Relaxed point defects in CsSnI3 (Pnma)

Each is one defect in a periodic cell, named by the atoms that it adds and removes. Nearby atoms may have rearranged, and its site needn't be the most stable one. Unless it was free, the lattice is the bulk crystal's, which may come from another functional.

Sn in place of one Cs atom (Cs11I36Sn13, charge +3), relaxed in r2SCAN:
60
Lattice="10.611 0 0 0 14.3205 0 0 0 17.9463" pbc="T T T"
I 8.953 8.135 0.004
I 9.026 13.359 0.01
I 8.795 3.61 0.079
Sn 7.074 1.13 1.13
Sn 7.048 6.037 1.118
Sn 7.075 10.775 1.178
I 4.736 3.547 1.687
I 5.1 8.586 2.043
I 5.114 12.969 2.048
Cs 0.904 8.315 3.118
Cs 0.939 13.175 3.139
Cs 0.812 3.597 3.189
I 8.375 1.227 3.803
I 8.388 5.972 3.771
I 8.524 10.752 3.75
I 3.157 1.222 5.267
I 3.152 6.005 5.265
I 3.105 10.712 5.284
Cs 6.167 3.664 5.914
Cs 6.244 8.396 5.926
Cs 6.17 13.038 5.861
I 10.415 3.678 7.009
I 10.387 13.047 7.025
I 10.488 8.324 7.053
Sn 1.77 1.196 7.941
Sn 1.817 6.059 7.912
Sn 1.795 10.671 7.925
I 7.253 1.156 8.693
I 7.166 6.051 8.992
I 3.679 8.379 8.995
I 7.195 10.659 9.024
I 3.756 3.382 9.111
I 3.735 13.29 9.069
Sn 9.11 3.679 10.004
Sn 9.117 12.993 10.03
Sn 8.894 8.327 10.215
Sn 5.373 1.184 10.935
I 0.317 1.227 11.039
I 0.333 5.832 11.181
I 0.296 10.811 11.173
Cs 4.357 5.948 12.021
Cs 4.319 10.8 12.045
I 7.157 3.344 12.449
I 7.179 13.37 12.512
I 7.398 8.306 12.811
I 2.135 8.351 14.262
I 2.082 13.175 14.272
I 2.274 3.509 14.382
Cs 9.599 1.262 14.782
Cs 9.67 5.858 14.88
Cs 9.601 10.765 14.936
I 5.457 5.569 15.934
I 5.489 10.842 15.854
I 5.386 1.428 15.982
Sn 3.615 8.504 16.804
Sn 3.501 13.038 16.792
Sn 3.597 3.539 16.912
I 1.757 1.495 17.875
I 1.877 5.723 17.858
I 1.735 10.646 17.924

Sn in place of one Cs atom (Cs11I36Sn13, charge +1), loosely relaxed in r2SCAN:
60
Lattice="10.611 0 0 0 14.3205 0 0 0 17.9463" pbc="T T T"
I 8.875 3.513 0.015
I 8.966 8.357 0.012
I 8.873 13.213 0.019
Sn 7.038 6.008 1.116
Sn 7.04 10.704 1.113
Sn 7.06 1.201 1.213
I 5.063 8.363 2.034
I 5.024 3.666 2.053
I 5.032 13.053 2.056
Cs 0.909 3.575 3.025
Cs 0.905 13.13 3.027
Cs 0.86 8.354 3.075
I 8.421 5.951 3.744
I 8.421 10.759 3.74
I 8.436 1.198 3.787
I 3.044 1.191 5.234
I 3.034 5.969 5.228
I 3.036 10.739 5.227
Cs 6.097 3.603 5.919
Cs 6.141 8.353 5.913
Cs 6.102 13.103 5.915
I 10.223 8.347 6.912
I 10.184 3.55 7.024
I 10.184 13.146 7.014
Sn 1.694 1.191 7.921
Sn 1.614 5.948 7.872
Sn 1.62 10.752 7.874
I 6.976 1.177 8.943
I 3.486 3.586 8.926
I 3.457 8.35 8.91
I 3.484 13.119 8.928
I 7.037 5.981 8.967
I 7.05 10.724 8.968
Sn 8.845 3.516 9.971
Sn 8.855 13.189 9.968
Sn 8.912 8.349 10.06
I 0.187 1.204 11.013
I 0.2 5.878 11.068
I 0.206 10.82 11.065
Cs 4.375 5.976 11.896
Cs 4.378 10.737 11.897
I 7.24 3.426 12.734
I 7.439 8.348 12.68
I 7.241 13.295 12.731
Sn 4.949 1.2 13.068
I 2.59 3.354 14.064
I 2.603 13.364 14.062
I 2.152 8.358 14.17
Cs 9.63 5.939 14.836
Cs 9.633 10.781 14.832
Cs 9.903 1.198 14.874
I 5.589 6.094 15.845
I 5.6 10.612 15.848
I 5.847 1.199 15.871
Sn 3.611 8.359 16.764
Sn 3.737 3.671 16.897
Sn 3.747 13.042 16.897
I 1.756 5.807 17.783
I 1.756 10.906 17.772
I 1.942 1.18 17.869

Sn in place of one Cs atom (Cs11I36Sn13, charge +2, atomic moments summing to 0.7 μB), loosely relaxed in r2SCAN:
60
Lattice="10.611 0 0 0 14.3205 0 0 0 17.9463" pbc="T T T"
I 8.851 8.204 0.021
I 1.725 10.645 0.006
I 8.924 13.297 0.028
I 8.781 3.604 0.058
Sn 6.974 1.184 1.131
Sn 6.962 5.983 1.115
Sn 7.043 10.781 1.118
I 4.867 3.563 1.976
I 5.069 8.523 2.042
I 5.074 13.021 2.065
Cs 0.845 3.593 3.1
Cs 0.884 8.325 3.06
Cs 0.915 13.165 3.074
I 8.396 5.97 3.737
I 8.502 10.755 3.719
I 8.392 1.223 3.774
I 3.142 1.209 5.281
I 3.152 6.015 5.272
I 3.12 10.714 5.276
Cs 6.157 3.654 5.845
Cs 6.166 13.057 5.816
Cs 6.245 8.386 5.894
I 10.425 3.677 7.023
I 10.505 8.336 7.036
I 10.41 13.049 7.018
Sn 1.774 1.194 7.945
Sn 1.818 6.063 7.917
Sn 1.804 10.669 7.922
I 7.283 1.165 8.659
I 7.164 6.038 8.981
I 3.697 8.374 9.015
I 7.196 10.669 9
I 3.756 3.405 9.092
I 3.739 13.271 9.062
Sn 9.103 3.687 9.999
Sn 9.118 12.998 10.018
Sn 8.915 8.332 10.206
Sn 5.379 1.188 10.919
I 0.277 1.219 11.045
I 0.312 5.845 11.192
I 0.297 10.813 11.186
Cs 4.33 5.94 12.084
Cs 4.307 10.801 12.109
I 7.157 3.339 12.41
I 7.181 13.363 12.44
I 7.423 8.317 12.78
I 2.223 3.524 14.334
I 2.136 8.346 14.258
I 2.069 13.155 14.283
Cs 9.639 1.238 14.854
Cs 9.708 5.916 14.946
Cs 9.647 10.734 14.987
I 5.549 5.781 15.899
I 5.538 10.812 15.872
I 5.471 1.26 15.958
Sn 3.621 8.41 16.829
Sn 3.529 13.094 16.812
Sn 3.613 3.544 16.875
I 1.774 1.353 17.939
I 1.863 5.855 17.937
